Relaxed crystal structures

BaZnCl4 (Pbcn), relaxed in r2SCAN+rVV10:
{"group": "Pbcn", "cell": {"a": 6.484, "b": 15.289, "c": 6.754}, "sites": [["Ba", "4c", 0, 0.1291, 0.25], ["Zn", "4c", 0, 0.3895, 0.25], ["Cl", "8d", 0.1426, 0.2989, 0.0189], ["Cl", "8d", 0.2458, 0.037, 0.9068]]}

BaZnBr4 (Pbcn), relaxed in r2SCAN+rVV10:
{"group": "Pbcn", "cell": {"a": 6.873, "b": 15.993, "c": 7.109}, "sites": [["Ba", "4c", 0, 0.1283, 0.25], ["Zn", "4c", 0, 0.3864, 0.25], ["Br", "8d", 0.1444, 0.2965, 0.0145], ["Br", "8d", 0.2452, 0.0379, 0.9078]]}

BaZn2Cl6 (P-31m), relaxed in r2SCAN+rVV10:
{"group": "P-31m", "cell": {"a": 6.398, "c": 6.596}, "sites": [["Ba", "1a", 0, 0, 0], ["Zn", "2d", "1/3", "2/3", 0.5], ["Cl", "6k", 0.3756, 0, 0.2869]]}

Ba2ZnCl6 (P21/c), relaxed in r2SCAN+rVV10:
{"group": "P2_1/c", "cell": {"a": 9.924, "b": 7.108, "c": 6.945, "beta": 109.15}, "sites": [["Zn", "2a", 0, 0, 0], ["Ba", "4e", 0.2981, 0.4883, 0.1627], ["Cl", "4e", 0.2394, 0.0444, 0.1073], ["Cl", "4e", -0.0289, 0.3162, 0.1689], ["Cl", "4e", 0.5161, 0.2443, 0.5088]]}

Ba2ZnCl6 (P21), relaxed in r2SCAN+rVV10:
{"group": "P2_1", "cell": {"a": 7.274, "b": 7.563, "c": 9.378, "beta": 109.5}, "sites": [["Ba", "2a", 0.0647, 0, 0.1912], ["Ba", "2a", 0.4327, 0.9485, 0.8052], ["Zn", "2a", 0.2098, 0.5584, 0.481], ["Cl", "2a", 0.1015, 0.1431, 0.5427], ["Cl", "2a", 0.1678, 0.4059, 0.2667], ["Cl", "2a", 0.2354, 0.2086, 0.9694], ["Cl", "2a", 0.2648, 0.7386, 0.0286], ["Cl", "2a", 0.3453, 0.5298, 0.7334], ["Cl", "2a", 0.3854, 0.8012, 0.4514]]}

Ba2ZnCl6 (P21), relaxed in r2SCAN:
{"group": "P2_1", "cell": {"a": 7.441, "b": 7.623, "c": 9.441, "beta": 109.17}, "sites": [["Ba", "2a", 0.0589, 0, 0.1888], ["Ba", "2a", 0.4354, 0.9495, 0.807], ["Zn", "2a", 0.2062, 0.564, 0.4778], ["Cl", "2a", 0.1011, 0.1358, 0.5487], ["Cl", "2a", 0.182, 0.3985, 0.2745], ["Cl", "2a", 0.2377, 0.2086, 0.9712], ["Cl", "2a", 0.2627, 0.7395, 0.0278], ["Cl", "2a", 0.3368, 0.5344, 0.7287], ["Cl", "2a", 0.3744, 0.8047, 0.4454]]}

BaSrZnCl6 (P21), relaxed in r2SCAN+rVV10:
{"group": "P2_1", "cell": {"a": 7.272, "b": 7.301, "c": 9.398, "beta": 109.25}, "sites": [["Sr", "2a", 0.0545, 0, 0.1799], ["Ba", "2a", 0.4352, 0.9565, 0.8038], ["Zn", "2a", 0.2075, 0.5569, 0.4788], ["Cl", "2a", 0.1031, 0.139, 0.5484], ["Cl", "2a", 0.1827, 0.3827, 0.2755], ["Cl", "2a", 0.2273, 0.2115, 0.9684], ["Cl", "2a", 0.2515, 0.7423, 0.0255], ["Cl", "2a", 0.3327, 0.5359, 0.732], ["Cl", "2a", 0.3669, 0.809, 0.429]]}

BaMgZnI6 (Pc), relaxed in r2SCAN+rVV10:
{"group": "Pc", "cell": {"a": 10.642, "b": 8.361, "c": 8.013, "beta": 102.1}, "sites": [["Ba", "2a", 0.642, 0.7653, 0.534], ["Mg", "2a", -0.0168, 0.351, 0.7176], ["Zn", "2a", 0.3036, 0.7354, 0.9485], ["I", "2a", 0.8258, 0.4411, 0.3967], ["I", "2a", 0.8308, 0.0838, 0.7745], ["I", "2a", 0.1372, 0.6279, 0.6768], ["I", "2a", 0.1529, 0.1292, 0.6244], ["I", "2a", 0.4683, 0.9159, 0.8227], ["I", "2a", 0.4748, 0.5656, 0.158]]}

BaMgZnCl6 (Pc), relaxed in r2SCAN+rVV10:
{"group": "Pc", "cell": {"a": 9.44, "b": 7.414, "c": 6.799, "beta": 104}, "sites": [["Ba", "2a", 0.642, 0.7654, 0.534], ["Mg", "2a", -0.0114, 0.3498, 0.7385], ["Zn", "2a", 0.2981, 0.7424, 0.9367], ["Cl", "2a", 0.8336, 0.4441, 0.3995], ["Cl", "2a", 0.8294, 0.0971, 0.7627], ["Cl", "2a", 0.1306, 0.6239, 0.6584], ["Cl", "2a", 0.1509, 0.1449, 0.6246], ["Cl", "2a", 0.4563, 0.9165, 0.8128], ["Cl", "2a", 0.4654, 0.5638, 0.1466]]}

Ba2ZnCl6 (P21), relaxed in r2SCAN+rVV10:
{"group": "P2_1", "cell": {"a": 7.352, "b": 7.207, "c": 10.187, "beta": 101.23}, "sites": [["Ba", "2a", 0.0444, 0, 0.179], ["Ba", "2a", 0.4525, 0.0011, 0.816], ["Zn", "2a", 0.2087, 0.5934, 0.4462], ["Cl", "2a", 0.0892, 0.1765, 0.6415], ["Cl", "2a", 0.2646, 0.3244, 0.3482], ["Cl", "2a", 0.2584, 0.2497, -0.0007], ["Cl", "2a", 0.245, 0.753, 0.0006], ["Cl", "2a", 0.263, 0.6405, 0.6688], ["Cl", "2a", 0.3867, 0.8047, 0.3596]]}

Ba2ZnCl6 (Pc), relaxed in r2SCAN+rVV10:
{"group": "Pc", "cell": {"a": 9.531, "b": 7.407, "c": 7.274, "beta": 109.8}, "sites": [["Zn", "2a", 0, 0.7792, 0.05], ["Ba", "2a", 0.307, 0.2283, 0.1593], ["Ba", "2a", 0.6976, 0.2703, 0.8031], ["Cl", "2a", 0.2374, 0.8049, 0.0618], ["Cl", "2a", 0.7674, 0.6886, 0.8778], ["Cl", "2a", 0.9572, 0.0692, 0.1366], ["Cl", "2a", 0.0388, 0.5972, 0.3256], ["Cl", "2a", 0.5273, 0.9883, 0.492], ["Cl", "2a", 0.4765, 0.5132, 0.4674]]}
